Relaxed crystal structures

MgPd2 (Fd-3m), relaxed in r2SCAN:
{"group": "Fd-3m", "origin": 2, "cell": {"a": 7.404}, "sites": [["Mg", "8a", 0.125, 0.125, 0.125], ["Pd", "16d", 0.5, 0.5, 0.5]]}
